Relaxed surfaces of CSiAs7In7S32 (P1)

Miller indices refer to the conventional cell with roughly a = 11.3 Å, b = 11.4 Å, c = 9.1 Å, alpha = 90.0°, beta = 89.8°, gamma = 89.8°. A slab's termination, or an adsorbate's site, needn't be the most stable one. Unless it was free, the lattice is the bulk crystal's, which may come from another functional.

A (010) slab (7 As, 1 C, 7 In, 32 S and 1 Si atoms), relaxed in r2SCAN+rVV10 with the first 16 atoms held:
48
Lattice="9.1154 0 0 0.0311 11.3451 0 0 0 25.8282" pbc="T T F"
As 0.101 5.629 11.174
Si 2.19 2.722 11.337
In 2.074 8.734 11.307
C 0.101 0.151 11.393
S 8.126 1.348 12.236
S 1.267 4.262 12.537
S 8.226 7.026 12.504
S 5.745 4.086 12.633
S 5.73 9.68 12.611
S 1.046 10.537 12.641
S 3.288 1.576 12.79
S 3.303 7.216 12.896
In 6.984 0.006 13.932
As 4.561 2.944 14.041
As 4.542 8.572 14.049
In 6.892 5.697 14.138
S 5.107 3.975 7.203
S 5.841 9.614 7.283
As 4.364 8.254 8.258
As 4.134 2.309 8.363
In 6.019 5.129 9.123
In 6.237 10.826 9.381
S 3.568 9.896 9.605
S 5.776 1.831 9.807
S 3.138 3.837 9.791
S 1.228 6.884 9.82
S 5.687 7.353 9.888
S 8.081 4.145 10.044
S 1.138 1.215 10.237
S 8.453 10.232 10.297
S 0.99 1.381 15.142
S 5.687 1.641 15.324
S 3.604 10.048 15.33
S 3.497 4.267 15.385
S 0.797 7.291 15.382
S 5.738 7.441 15.461
S 7.958 4.515 16.03
S 7.684 10.39 16.224
As 9.076 0.552 16.808
In 2.304 8.566 16.845
In 2.026 2.837 16.942
As 8.896 6.253 16.993
S 3.189 0.699 17.93
S 8.787 2.129 18.218
S 1.58 5.185 18.223
S 3.084 6.584 18.228
S 1.652 10.752 18.19
S 7.946 7.382 18.411

A (-111) slab (14 As, 2 C, 14 In, 64 S and 2 Si atoms), relaxed in r2SCAN+rVV10 with the first 48 atoms held:
96
Lattice="14.5729 0 0 -5.692 13.4186 0 0 0 24.5966" pbc="T T F"
S 0.008 10.1 9.986
S 1.092 6.4 10.22
S -5.236 13.306 10.217
S 6.155 3.031 10.261
S 9.964 3.3 10.327
S 3.291 10.082 10.296
S 5.531 13.05 10.278
S 4.933 6.695 10.392
S 3.899 0.109 10.483
S 8.311 6.717 10.538
S -3.94 9.614 10.504
S 6.787 9.769 10.499
S 1.686 13.195 10.513
S -1.056 3.413 10.558
S 11.842 6.414 10.573
S 2.406 3.213 10.713
In -0.751 7.945 10.916
As 5.739 1.075 11.113
As 5.154 11.072 11.072
In 9.388 1.052 11.21
As 0.724 4.504 11.195
As 10.166 7.613 11.195
In 8.761 11.108 11.197
In 4.46 4.453 11.411
S 5.503 1.418 13.249
S 1.1 11.157 13.235
S 4.791 11.296 13.186
S 1.629 1.122 13.25
S 0.431 4.858 13.326
S 6.15 7.539 13.316
S 12.286 1.496 13.422
S 10.797 4.674 13.442
S 9.834 7.832 13.414
S -1.161 8.279 13.377
S 2.281 7.856 13.517
S 8.864 1.515 13.605
S -2.78 11.324 13.575
S 8.328 11.605 13.587
S 7.39 4.91 13.727
S 4.418 4.988 13.809
In -0.162 2.598 14.122
As 0.672 9.196 14.085
Si 9.215 5.92 14.207
C 5.902 5.975 14.226
In 4.388 9.001 14.177
As -4.414 12.614 14.201
In -0.709 12.584 14.156
As 10.614 2.588 14.277
S 0.315 4.278 6.519
S 3.501 3.033 6.911
S 9.308 9.024 6.938
S 3.793 11.482 7.037
S 0.482 0.999 7.107
S 8.168 10.646 7.241
S 1.772 11.701 7.298
S 11.519 1.852 7.403
S 8.112 2.121 7.4
S 10.398 5.099 7.37
S 6.593 5.462 7.38
S 2.114 4.405 7.516
S 2.075 8.694 7.529
C 1.177 10.141 7.516
S 5.523 8.593 7.645
S -3.059 11.949 7.68
S -0.513 10.161 7.99
In -0.986 2.919 8.12
As 9.805 3.063 8.11
In 8.609 6.714 8.064
As -5.102 12.459 8.135
As 4.77 6.42 8.168
In 3.037 1.032 8.296
Si 3.877 9.681 8.256
S 5.63 6.216 16.02
S 5.896 12.423 16.05
In 9.539 0.296 16.24
S 6.652 2.331 16.239
In 4.761 3.899 16.212
S -3.447 9.153 16.243
S 0.222 9.413 16.208
S 1.644 5.742 16.259
S 8.927 6.254 16.267
In -0.382 7.038 16.32
In 9.038 10.432 16.273
S -4.828 12.798 16.328
S 10.361 2.657 16.407
S -0.574 2.896 16.514
S 3.746 9.61 16.469
S -1.295 12.925 16.495
S 2.846 2.633 16.943
S 7.082 9.266 16.915
S -2.34 5.918 17.052
S 1.974 12.603 17.161
As 10.543 7.372 17.45
As 1.106 3.953 17.545
As 5.39 10.716 17.456
As 5.963 0.661 17.58

A (1-11) slab (14 As, 2 C, 14 In, 64 S and 2 Si atoms), relaxed in r2SCAN+rVV10 with the first 31 atoms held:
96
Lattice="14.534 0 0 -5.6702 13.43 0 0 0 26.4552" pbc="T T F"
In -0.204 7.547 11.033
In 9.561 0.876 11.102
As 13.213 0.862 11.055
As -1.872 10.84 11.122
In 8.948 10.935 11.106
In 4.398 4.445 11.165
C 3.166 7.732 11.166
S 8.584 3.88 12.973
S 3.349 7.532 13.043
S 13.415 0.52 13.194
S 2.794 0.792 13.197
S 7.122 7.455 13.222
S 12.213 4.215 13.307
S -1.75 10.484 13.258
S 2.287 10.712 13.285
S 10.991 7.449 13.394
S 6.517 0.437 13.494
S 9.992 0.386 13.516
S 4.978 3.762 13.491
S 1.529 3.996 13.455
S -0.031 7.108 13.491
S 5.647 10.55 13.505
S 9.152 10.546 13.56
Si 3.868 9.406 13.939
In 9.033 6.091 14.039
In -0.502 2.741 14.142
As 3.17 2.727 14.11
As -1.899 6.204 14.102
As 7.442 9.367 14.182
As 2.559 12.753 14.186
In -1.249 12.691 14.29
S 5.185 3.215 6.936
S 9.168 9.754 6.992
S 4.793 13.016 7.093
S 6.335 1.521 7.178
S 2.121 10.656 7.323
S 2.878 0.543 7.406
S 12.493 3.96 7.388
S 1.376 5.116 7.429
S 5.637 11.155 7.361
S 0.177 6.8 7.45
S 10.477 8.207 7.51
S 7.469 6.77 7.563
As 3.123 2.696 7.728
As 7.199 9.005 7.793
As 2.628 12.745 7.755
As -1.895 6.028 8.087
In 4.903 0.297 8.811
In -0.033 3.625 8.821
Si 9.104 7.191 8.838
In 3.93 10.046 8.895
S 7.957 2.452 9.901
S 3.708 2.35 9.98
S 9.944 5.619 9.967
S 8.051 8.707 10.033
S 3.054 12.266 10.006
S -1.249 5.422 10.231
S -2.117 8.9 10.165
S 7.105 12.324 10.181
S 0.552 1.733 10.286
S -0.095 11.934 10.319
S 11.576 2.143 10.432
S -3.549 12.064 10.396
S 2.681 6.099 10.525
S 4.748 8.386 10.492
S 6.494 5.649 10.563
S 1.842 8.874 10.663
As 8.194 4.364 10.894
S 7.398 2.723 15.405
S 2.047 6.032 15.54
S -2.876 9.807 15.618
S 6.642 12.74 15.684
S 4.208 8.942 16.002
S 3.425 2.495 16.29
S -1.724 6.015 16.29
S 7.762 9.166 16.325
S 9.451 5.508 16.426
S 2.752 12.515 16.358
S -0.077 2.128 16.519
S -0.925 11.974 16.624
As 2.455 7.712 16.834
As 7.666 4.315 16.866
In 3.823 4.901 16.856
S 6.117 5.827 16.877
C -2.511 11.039 16.915
In 8.508 11.526 16.917
S -3.742 12.385 16.943
In 8.885 1.454 16.968
In -1.367 8.392 16.952
S 0.987 9.281 16.968
As 12.754 0.859 17.125
S 11.153 2.305 17.427
S -2.337 10.105 18.498
S 3.211 6.739 18.62
S 7.955 3.153 18.683
S 7.695 13.125 18.839
